Relaxed structures: TaS2

In TaS2, one S atom in 24 (site 1 of 2) was replaced by N or Sb. All runs used one cell of 36 atoms, in which the atoms and the lattice relaxed.

TaS2 (P63/mmc), relaxed in r2SCAN+D3(BJ)-ATM+SOC:
{"group": "P6_3/mmc", "cell": {"a": 3.345, "c": 23.969}, "sites": [["S", "4f", "1/3", "2/3", 0.0636], ["S", "4f", "1/3", "2/3", 0.6857], ["Ta", "2a", 0, 0, 0], ["Ta", "2b", 0, 0, 0.25]]}

N substituting for S (site 1 of 2) in TaS2 (P63/mmc), 1 in 24, relaxed in r2SCAN+D3(BJ):
{"group": "P31m", "cell": {"a": 5.778, "c": 23.723}, "sites": [["N", "1a", 0, 0, 0.0389], ["S", "1a", 0, 0, 0.436], ["S", "1a", 0, 0, 0.6859], ["S", "1a", 0, 0, 0.816], ["S", "2b", "1/3", "2/3", 0.0659], ["S", "2b", "1/3", "2/3", 0.436], ["S", "2b", "1/3", "2/3", 0.6858], ["S", "2b", "1/3", "2/3", 0.8158], ["S", "3c", 0, 0.3325, 0.1848], ["S", "3c", 0, 0.3332, 0.3149], ["S", "3c", 0, 0.3333, 0.5647], ["S", "3c", 0, 0.341, 0.9373], ["Ta", "3c", 0, 0.6663, 0.2499], ["Ta", "3c", 0, 0.6666, 0.7508], ["Ta", "3c", 0, 0.6667, 0.5004], ["Ta", "3c", 0, 0.6858, 0.0026]]}

N substituting for S (site 1 of 2) in TaS2 (P63/mmc), 1 in 24, relaxed in rVV10:
{"group": "P31m", "cell": {"a": 5.853, "c": 23.84}, "sites": [["N", "1a", 0, 0, 0.0394], ["S", "1a", 0, 0, 0.4352], ["S", "1a", 0, 0, 0.6853], ["S", "1a", 0, 0, 0.8169], ["S", "2b", "1/3", "2/3", 0.0668], ["S", "2b", "1/3", "2/3", 0.4352], ["S", "2b", "1/3", "2/3", 0.6852], ["S", "2b", "1/3", "2/3", 0.8166], ["S", "3c", 0, 0.3323, 0.1838], ["S", "3c", 0, 0.3331, 0.3153], ["S", "3c", 0, 0.3333, 0.5653], ["S", "3c", 0, 0.341, 0.937], ["Ta", "3c", 0, 0.6662, 0.2495], ["Ta", "3c", 0, 0.6666, 0.751], ["Ta", "3c", 0, 0.6666, 0.5003], ["Ta", "3c", 0, 0.6856, 0.003]]}

N substituting for S (site 1 of 2) in TaS2 (P63/mmc), 1 in 24, relaxed in r2SCAN+D3(BJ)-ATM+SOC:
{"group": "P31m", "cell": {"a": 5.785, "c": 23.936}, "sites": [["N", "1a", 0, 0, 0.0383], ["S", "1a", 0, 0, 0.4366], ["S", "1a", 0, 0, 0.6864], ["S", "1a", 0, 0, 0.8154], ["S", "2b", "1/3", "2/3", 0.0652], ["S", "2b", "1/3", "2/3", 0.4366], ["S", "2b", "1/3", "2/3", 0.6863], ["S", "2b", "1/3", "2/3", 0.8152], ["S", "3c", 0, 0.3326, 0.1855], ["S", "3c", 0, 0.3332, 0.3144], ["S", "3c", 0, 0.3333, 0.5641], ["S", "3c", 0, 0.341, 0.9378], ["Ta", "3c", 0, 0.6664, 0.25], ["Ta", "3c", 0, 0.6666, 0.7508], ["Ta", "3c", 0, 0.6667, 0.5004], ["Ta", "3c", 0, 0.6859, 0.0025]]}

N substituting for S (site 1 of 2) in TaS2 (P63/mmc), 1 in 24, relaxed in HSE06+D3(BJ):
{"group": "P31m", "cell": {"a": 5.697, "c": 22.717}, "sites": [["N", "1a", 0, 0, 0.0413], ["S", "1a", 0, 0, 0.4329], ["S", "1a", 0, 0, 0.6829], ["S", "1a", 0, 0, 0.8189], ["S", "2b", "1/3", "2/3", 0.0692], ["S", "2b", "1/3", "2/3", 0.4328], ["S", "2b", "1/3", "2/3", 0.6828], ["S", "2b", "1/3", "2/3", 0.8185], ["S", "3c", 0, 0.3305, 0.182], ["S", "3c", 0, 0.3315, 0.3179], ["S", "3c", 0, 0.3333, 0.5681], ["S", "3c", 0, 0.3402, 0.9341], ["Ta", "3c", 0, 0.663, 0.25], ["Ta", "3c", 0, 0.6667, 0.7507], ["Ta", "3c", 0, 0.6667, 0.5005], ["Ta", "3c", 0, 0.6842, 0.0026]]}

Sb substituting for S (site 1 of 2) in TaS2 (P63/mmc), 1 in 24, relaxed in r2SCAN+D3(BJ):
{"group": "P31m", "cell": {"a": 5.795, "c": 23.83}, "sites": [["S", "1a", 0, 0, 0.4361], ["S", "1a", 0, 0, 0.6844], ["S", "1a", 0, 0, 0.8136], ["S", "2b", "1/3", "2/3", 0.0611], ["S", "2b", "1/3", "2/3", 0.436], ["S", "2b", "1/3", "2/3", 0.6843], ["S", "2b", "1/3", "2/3", 0.8136], ["S", "3c", 0, 0.3322, 0.316], ["S", "3c", 0, 0.3323, 0.1869], ["S", "3c", 0, 0.3334, 0.5639], ["S", "3c", 0, 0.3355, 0.9337], ["Sb", "1a", 0, 0, 0.0822], ["Ta", "3c", 0, 0.6653, 0.2516], ["Ta", "3c", 0, 0.6666, 0.7489], ["Ta", "3c", 0, 0.6668, 0.5], ["Ta", "3c", 0, 0.6695, 0.997]]}

Sb substituting for S (site 1 of 2) in TaS2 (P63/mmc), 1 in 24, relaxed in rVV10:
{"group": "P31m", "cell": {"a": 5.869, "c": 24.075}, "sites": [["S", "1a", 0, 0, 0.4364], ["S", "1a", 0, 0, 0.6835], ["S", "1a", 0, 0, 0.8133], ["S", "2b", "1/3", "2/3", 0.06], ["S", "2b", "1/3", "2/3", 0.4364], ["S", "2b", "1/3", "2/3", 0.6834], ["S", "2b", "1/3", "2/3", 0.8133], ["S", "3c", 0, 0.3332, 0.3179], ["S", "3c", 0, 0.3334, 0.5648], ["S", "3c", 0, 0.3338, 0.188], ["S", "3c", 0, 0.3352, 0.9317], ["Sb", "1a", 0, 0, 0.0816], ["Ta", "3c", 0, 0.6666, 0.7483], ["Ta", "3c", 0, 0.6667, 0.5006], ["Ta", "3c", 0, 0.6669, 0.2531], ["Ta", "3c", 0, 0.6685, 0.9952]]}

Sb substituting for S (site 1 of 2) in TaS2 (P63/mmc), 1 in 24, relaxed in r2SCAN+D3(BJ)-ATM+SOC:
{"group": "P31m", "cell": {"a": 5.802, "c": 24.066}, "sites": [["S", "1a", 0, 0, 0.4369], ["S", "1a", 0, 0, 0.685], ["S", "1a", 0, 0, 0.8129], ["S", "2b", "1/3", "2/3", 0.0602], ["S", "2b", "1/3", "2/3", 0.4369], ["S", "2b", "1/3", "2/3", 0.6849], ["S", "2b", "1/3", "2/3", 0.8129], ["S", "3c", 0, 0.3327, 0.3155], ["S", "3c", 0, 0.3329, 0.1876], ["S", "3c", 0, 0.3334, 0.5634], ["S", "3c", 0, 0.3354, 0.9342], ["Sb", "1a", 0, 0, 0.0813], ["Ta", "3c", 0, 0.6659, 0.2516], ["Ta", "3c", 0, 0.6666, 0.7489], ["Ta", "3c", 0, 0.6667, 0.5001], ["Ta", "3c", 0, 0.6696, 0.9968]]}

Sb substituting for S (site 1 of 2) in TaS2 (P63/mmc), 1 in 24, relaxed in HSE06+D3(BJ):
{"group": "P31m", "cell": {"a": 5.705, "c": 22.783}, "sites": [["S", "1a", 0, 0, 0.4322], ["S", "1a", 0, 0, 0.6814], ["S", "1a", 0, 0, 0.8168], ["S", "2b", "1/3", "2/3", 0.0659], ["S", "2b", "1/3", "2/3", 0.4321], ["S", "2b", "1/3", "2/3", 0.6814], ["S", "2b", "1/3", "2/3", 0.8167], ["S", "3c", 0, 0.3305, 0.1829], ["S", "3c", 0, 0.3312, 0.3182], ["S", "3c", 0, 0.3334, 0.5669], ["S", "3c", 0, 0.3354, 0.9314], ["Sb", "1a", 0, 0, 0.0865], ["Ta", "3c", 0, 0.6639, 0.2508], ["Ta", "3c", 0, 0.6666, 0.7491], ["Ta", "3c", 0, 0.6668, 0.4995], ["Ta", "3c", 0, 0.6683, 0.9983]]}
